Relaxed structures: In0.125Ga0.875As0.8125P0.1875/In0.4375Ga0.5625P on GaAs(001)

Each layer is strained to the substrate's lattice, and an alloy is one quasirandom cell.

A superlattice of the two layers (As19Ga34In14P29), relaxed in r2SCAN:
96
Lattice="7.9917 0 0 0 7.9917 0 0 0 33.8565" pbc="T T T"
Ga 3.99 4.03 0.721
Ga 0.002 4.051 0.666
In 0.05 7.948 0.716
Ga 3.943 7.954 0.759
As 1.989 4.006 2.135
As 6.001 4.127 2.091
As 5.906 7.869 2.158
P 2.086 7.979 2.222
Ga 2.017 1.968 3.536
In 5.992 2.012 3.572
Ga 2.052 6.017 3.577
Ga 5.937 5.991 3.658
As 0.021 6.007 4.984
P 3.971 5.995 5.003
As 0.111 1.98 5.05
As 3.898 1.995 5.065
Ga 0.032 4.009 6.401
Ga 3.971 4.052 6.367
Ga 3.937 7.935 6.413
Ga 0.063 7.974 6.45
As 2.019 4.014 7.804
As 5.98 4.002 7.771
P 2.006 7.973 7.814
As 5.991 7.983 7.792
Ga 2.015 1.963 9.156
Ga 5.978 2.001 9.2
Ga 2.007 6.03 9.165
Ga 5.984 5.988 9.211
As 3.978 1.977 10.621
As 0.018 2.064 10.575
As 0.028 5.93 10.561
As 3.966 6.012 10.606
Ga 0.045 4.014 12.049
Ga 3.969 4.004 11.993
In 0.069 7.978 12.132
Ga 3.938 7.98 12.06
As 5.97 4.083 13.379
As 2.046 3.994 13.501
As 5.87 7.907 13.495
P 2.14 7.985 13.59
Ga 2.089 1.964 14.918
Ga 2.109 6.017 14.935
Ga 5.886 5.97 14.928
In 5.94 2.029 14.951
As 7.982 5.996 16.173
As 0.121 1.988 16.316
P 4.01 5.982 16.407
As 3.907 1.999 16.545
Ga 3.985 4.076 17.845
In 0.007 4.043 17.857
Ga 3.996 7.905 17.862
In 7.983 7.938 17.871
P 2.108 4.117 19.248
P 5.88 4.007 19.266
P 2.095 7.869 19.269
P 5.891 7.981 19.308
In 2.051 2.01 20.645
Ga 5.927 2.018 20.611
Ga 5.943 5.975 20.617
Ga 2.05 5.979 20.662
P 7.979 5.909 21.88
P 7.869 2.097 21.963
P 4.01 5.992 22.014
P 4.111 1.995 22.112
Ga 7.943 4.034 23.332
Ga 4.027 4.026 23.361
Ga 4.038 7.957 23.368
In 7.95 7.969 23.356
P 1.997 3.997 24.601
P 2.106 0.005 24.693
P 5.975 4.103 24.725
P 5.884 7.89 24.816
In 2.064 2.026 26.19
In 5.94 2.022 26.19
In 2.052 5.972 26.185
Ga 5.939 5.976 26.183
P 7.879 5.99 27.498
P 0.003 2 27.617
P 4.11 5.976 27.701
P 4.007 2.006 27.821
Ga 4.042 4.025 29.082
In 7.936 4.033 29.078
Ga 4.04 7.955 29.084
In 7.946 7.953 29.069
P 2.101 4.104 30.398
P 2.093 7.885 30.424
P 5.897 0.002 30.57
P 5.877 3.993 30.567
In 2.041 2.015 31.817
Ga 2.053 5.978 31.802
Ga 5.929 2.003 31.901
Ga 5.932 5.989 31.876
P 0.027 5.915 33.064
P 7.906 2.087 33.2
P 3.957 6 33.231
P 4.059 1.988 33.348
